Relaxed structures: In0.75Al0.25As0.5625P0.4375/In0.5625Al0.4375As on InP(001)

Each layer is strained to the substrate's lattice, and an alloy is one quasirandom cell.

A superlattice of the two layers (Al17As39In31P9), relaxed in r2SCAN:
96
Lattice="8.3226 0 0 0 8.3226 0 0 0 35.3804" pbc="T T T"
In 8.304 0.009 0.723
In 0.023 4.154 0.739
Al 4.165 4.158 0.685
In 4.189 8.321 0.695
As 6.126 4.174 2.136
As 2.223 4.048 2.203
P 6.225 8.314 2.186
As 2.11 0.106 2.273
In 6.149 2.047 3.668
Al 2.191 2.09 3.727
In 2.155 6.224 3.692
In 6.172 6.28 3.679
As 0.089 2.079 5.01
As 8.317 6.252 5.134
P 4.084 2.067 5.228
As 4.171 6.257 5.359
In 0.018 0.043 6.65
Al 4.148 0.078 6.63
Al 4.19 4.086 6.578
In 8.283 4.127 6.604
P 2.205 0.039 8.009
P 6.122 0.043 7.983
As 2.184 4.139 7.99
P 6.123 4.122 7.966
In 6.165 6.235 9.424
In 6.185 2.092 9.513
In 2.141 6.285 9.476
In 2.13 2.055 9.559
P 8.308 2.055 10.927
As 8.31 6.274 10.952
P 4.171 2.164 11.077
As 4.161 6.159 11.118
In 0.029 4.101 12.426
In 4.188 0.063 12.52
In 8.297 0.069 12.519
Al 4.147 4.089 12.458
As 6.151 4.125 13.854
P 6.23 0.039 14
As 2.186 4.032 13.955
As 2.098 0.123 14.085
In 2.122 6.204 15.445
In 6.201 6.244 15.38
Al 2.16 2.115 15.525
In 6.171 2.087 15.497
As 0.096 2.084 16.871
As 8.297 6.241 16.909
P 4.066 2.171 16.992
As 4.189 6.153 17.038
Al 4.16 4.112 18.404
In 8.306 4.154 18.445
In 4.154 0.046 18.462
In 8.318 0.006 18.464
As 6.126 4.125 19.913
As 2.182 4.241 19.86
As 2.077 8.239 20.035
As 6.235 0.021 20.068
Al 6.215 6.186 21.314
In 2.09 2.137 21.422
Al 6.225 2.126 21.374
Al 2.101 6.181 21.353
As 4.171 6.133 22.713
As 8.308 6.12 22.673
As 8.196 2.184 22.832
As 4.284 2.176 22.858
Al 4.198 4.197 24.237
Al 8.283 4.199 24.225
In 4.201 8.274 24.235
In 8.275 8.27 24.228
As 2.078 4.17 25.525
As 6.243 4.281 25.649
As 2.085 0.001 25.733
As 6.23 8.217 25.86
In 2.101 2.148 27.21
In 6.228 2.145 27.213
In 2.1 6.184 27.212
Al 6.229 6.187 27.212
As 8.215 6.219 28.627
As 4.277 6.113 28.702
As 0.003 2.087 28.756
As 4.166 2.198 28.83
In 4.206 8.276 30.206
Al 4.201 4.2 30.25
In 8.285 4.199 30.265
In 8.276 8.27 30.253
As 2.183 4.291 31.654
As 2.101 8.196 31.743
As 6.141 4.176 31.785
As 6.218 8.308 31.889
In 2.117 2.106 33.113
Al 6.212 2.113 33.162
Al 2.112 6.215 33.174
Al 6.216 6.209 33.212
As 8.237 2.095 34.528
As 0.021 6.228 34.51
As 4.255 2.176 34.627
As 4.146 6.144 34.595
